Relaxed structures: Fm-3m CaF2(110) on R-3m CdCN2(11-20)

3 cells of CaF2(110) on 2 of CdCN2(11-20), with [001] along [1-10-1]; the film is strained by +0.0% and −4.8% in the plane and +2.2% along its normal. The learned potential PET-MAD placed the film on the substrate, for up to three pairs of terminations. DFT then relaxed up to 6 Å on each side of the interface, with the rest of the substrate held and the rest of the film rigid, and the same atoms of each slab alone.

The interface (22 C, 30 Ca, 22 Cd, 60 F and 44 N atoms), relaxed in r2SCAN+rVV10:
178
Lattice="5.2726 0 0 0.5382 11.2854 0 0 0 51.2" pbc="T T F"
N 0.442 2.125 6.742
C 1.457 2.818 6.731
N 2.471 3.514 6.741
N 3.347 7.767 6.742
C 4.363 8.461 6.731
N 5.377 9.156 6.741
Cd 2.912 5.641 6.942
Cd 0.545 11.284 6.942
Cd 4.093 2.823 8.361
Cd 1.725 8.466 8.361
C 2.644 0.001 8.545
C 0.277 5.644 8.545
N 3.726 0.571 8.556
N 4.466 5.076 8.562
N 1.359 6.213 8.556
N 2.099 10.719 8.562
N 0.326 2.33 10.233
C 1.452 2.821 10.238
N 2.578 3.315 10.233
N 3.232 7.972 10.233
C 4.358 8.464 10.238
N 5.483 8.958 10.233
Cd 0.002 0.001 10.289
Cd 2.908 5.643 10.289
C 2.636 0 12.004
N 3.77 0.476 12.004
Cd 4.089 2.821 12.004
N 4.407 5.167 12.004
C 0.269 5.643 12.004
N 1.403 6.119 12.004
Cd 1.722 8.464 12.004
N 2.04 10.81 12.004
Cd 0 0 13.77
N 0.319 2.346 13.77
C 1.453 2.821 13.77
N 2.587 3.297 13.77
Cd 2.905 5.643 13.77
N 3.224 7.988 13.77
C 4.358 8.464 13.77
N 5.492 8.94 13.77
C 2.636 0 15.537
N 3.77 0.476 15.537
Cd 4.089 2.821 15.537
N 4.407 5.167 15.537
C 0.269 5.643 15.537
N 1.403 6.119 15.537
Cd 1.722 8.464 15.537
N 2.04 10.81 15.537
Cd 0 0 17.303
N 0.319 2.346 17.303
C 1.453 2.821 17.303
N 2.587 3.297 17.303
Cd 2.905 5.643 17.303
N 3.224 7.988 17.303
C 4.358 8.464 17.303
N 5.492 8.94 17.303
C 2.636 0 19.07
N 3.77 0.476 19.07
Cd 4.089 2.821 19.07
N 4.407 5.167 19.07
C 0.269 5.643 19.07
N 1.403 6.119 19.07
Cd 1.722 8.464 19.07
N 2.04 10.81 19.07
Cd 5.266 0.031 20.829
N 0.322 2.353 20.825
Cd 2.916 5.6 20.793
N 3.235 7.953 20.826
C 4.349 8.468 20.793
N 5.464 8.98 20.764
C 1.464 2.804 20.856
N 2.606 3.262 20.893
N 1.389 6.122 22.493
Cd 1.677 8.444 22.545
N 2.089 10.739 22.529
N 4.426 5.126 22.602
C 0.275 5.623 22.554
C 3.188 11.276 22.603
N 3.753 0.525 22.678
Cd 4.112 2.814 22.727
N 5.285 9.02 24.029
N 0.567 2.074 24.128
Cd 2.916 5.738 24.203
C 4.222 8.465 24.18
C 1.501 2.841 24.294
N 3.114 7.924 24.348
Cd 0.606 11.167 24.284
N 2.478 3.586 24.453
F 1.438 10.291 26.261
F 3.849 6.009 26.57
F 1.308 6.122 26.656
Ca 2.615 8.055 26.718
F 3.765 2.252 26.864
Ca 2.494 4.133 26.916
F 4.008 9.893 26.865
Ca 2.349 0.551 26.984
F 1.139 2.371 27.01
Ca 5.196 6.124 28.555
F 1.306 8.069 28.582
F 3.893 7.968 28.68
Ca 5.287 9.877 28.744
F 0.969 0.341 28.769
Ca 5.025 2.356 28.757
F 1.168 4.261 28.787
F 3.796 4.285 28.76
F 3.589 0.513 28.865
F 1.185 6.195 30.628
Ca 2.254 0.466 30.734
F 1.031 2.372 30.697
F 3.683 2.351 30.719
Ca 2.453 4.27 30.702
F 3.879 6.099 30.68
Ca 2.619 7.978 30.671
F 4.027 9.822 30.681
F 1.354 9.872 30.7
F 0.961 0.447 32.644
F 3.56 0.498 32.644
Ca 4.987 2.354 32.644
F 1.14 4.209 32.644
F 3.74 4.26 32.644
Ca 5.167 6.116 32.644
F 1.32 7.971 32.644
F 3.919 8.021 32.644
Ca 5.346 9.877 32.644
Ca 2.261 0.473 34.605
F 3.687 2.328 34.604
F 1.014 2.379 34.604
Ca 2.441 4.235 34.605
F 1.193 6.14 34.604
F 3.866 6.09 34.604
Ca 2.62 7.997 34.605
F 1.372 9.902 34.604
F 4.046 9.851 34.604
F 0.961 0.447 36.565
F 3.56 0.498 36.565
Ca 4.987 2.354 36.566
F 1.14 4.209 36.565
F 3.74 4.26 36.565
Ca 5.167 6.116 36.566
F 1.32 7.971 36.565
F 3.919 8.021 36.565
Ca 5.346 9.877 36.566
Ca 2.261 0.473 38.526
F 3.687 2.328 38.526
F 1.014 2.379 38.526
Ca 2.441 4.235 38.526
F 1.193 6.14 38.526
F 3.866 6.09 38.526
Ca 2.62 7.997 38.526
F 1.372 9.902 38.526
F 4.046 9.851 38.526
F 0.965 0.442 40.495
F 3.559 0.501 40.495
Ca 4.988 2.353 40.466
F 1.144 4.204 40.495
F 3.739 4.262 40.495
Ca 5.168 6.114 40.466
F 1.324 7.965 40.495
F 3.918 8.024 40.495
Ca 5.347 9.876 40.466
F 3.681 2.327 42.425
F 1.019 2.375 42.423
F 1.198 6.136 42.423
F 3.861 6.089 42.425
F 1.378 9.898 42.423
F 4.04 9.851 42.425
Ca 2.261 0.47 42.518
Ca 2.44 4.232 42.518
Ca 2.62 7.994 42.518
Ca 4.988 2.35 44.251
Ca 5.167 6.112 44.251
Ca 5.347 9.874 44.251
F 0.909 0.426 44.428
F 3.617 0.512 44.432
F 1.088 4.188 44.428
F 3.796 4.274 44.432
F 1.267 7.95 44.428
F 3.975 8.036 44.432

The strained slab of Fm-3m CaF2(110) alone (30 Ca and 60 F atoms), relaxed in r2SCAN+rVV10:
90
Lattice="5.2726 0 0 0.5382 11.2854 0 0 0 30.72" pbc="T T F"
F 3.648 2.29 6.538
F 1.079 2.372 6.538
F 1.259 6.135 6.538
F 3.827 6.053 6.538
F 4.008 9.814 6.537
F 1.437 9.896 6.537
Ca 2.274 0.45 6.698
Ca 2.453 4.212 6.698
Ca 2.633 7.975 6.698
Ca 5 2.332 8.44
Ca 5.179 6.094 8.44
Ca 5.358 9.856 8.44
F 0.968 0.428 8.529
F 3.579 0.474 8.53
F 1.148 4.19 8.53
F 3.758 4.235 8.53
F 1.327 7.952 8.529
F 3.938 7.997 8.53
Ca 2.273 0.452 10.485
F 3.7 2.306 10.456
F 1.025 2.36 10.456
Ca 2.453 4.214 10.485
F 1.205 6.121 10.456
F 3.879 6.067 10.456
Ca 2.632 7.976 10.485
F 4.059 9.829 10.456
F 1.384 9.883 10.456
F 0.973 0.427 12.419
F 3.572 0.478 12.419
Ca 4.999 2.334 12.419
F 1.152 4.189 12.419
F 3.751 4.24 12.419
Ca 5.178 6.096 12.419
F 1.331 7.951 12.419
F 3.93 8.001 12.419
Ca 5.358 9.857 12.419
Ca 2.273 0.453 14.38
F 3.699 2.308 14.38
F 1.025 2.359 14.38
Ca 2.452 4.215 14.38
F 1.205 6.12 14.38
F 3.878 6.07 14.38
Ca 2.632 7.977 14.38
F 4.057 9.832 14.38
F 1.384 9.882 14.38
F 0.973 0.427 16.34
F 3.572 0.478 16.34
Ca 4.999 2.334 16.341
F 1.152 4.189 16.34
F 3.751 4.24 16.34
Ca 5.178 6.096 16.341
F 1.331 7.951 16.34
F 3.93 8.001 16.34
Ca 5.358 9.857 16.341
Ca 2.273 0.453 18.302
F 3.699 2.308 18.301
F 1.025 2.359 18.301
Ca 2.452 4.215 18.302
F 1.205 6.12 18.301
F 3.878 6.07 18.301
Ca 2.632 7.977 18.302
F 4.057 9.832 18.301
F 1.384 9.882 18.301
Ca 5 2.333 20.242
Ca 5.179 6.094 20.242
Ca 5.358 9.856 20.242
F 0.977 0.422 20.271
F 3.571 0.481 20.271
F 1.156 4.184 20.271
F 3.75 4.242 20.271
F 1.335 7.945 20.271
F 3.93 8.004 20.271
F 3.693 2.307 22.201
F 1.03 2.355 22.199
F 1.21 6.116 22.199
F 3.872 6.069 22.201
F 4.052 9.831 22.201
F 1.389 9.878 22.199
Ca 2.272 0.45 22.293
Ca 2.452 4.212 22.293
Ca 2.631 7.974 22.293
Ca 4.999 2.33 24.026
Ca 5.179 6.092 24.026
Ca 5.358 9.854 24.026
F 0.92 0.406 24.204
F 3.628 0.492 24.207
F 1.099 4.168 24.204
F 3.807 4.254 24.207
F 1.279 7.93 24.204
F 3.987 8.016 24.207
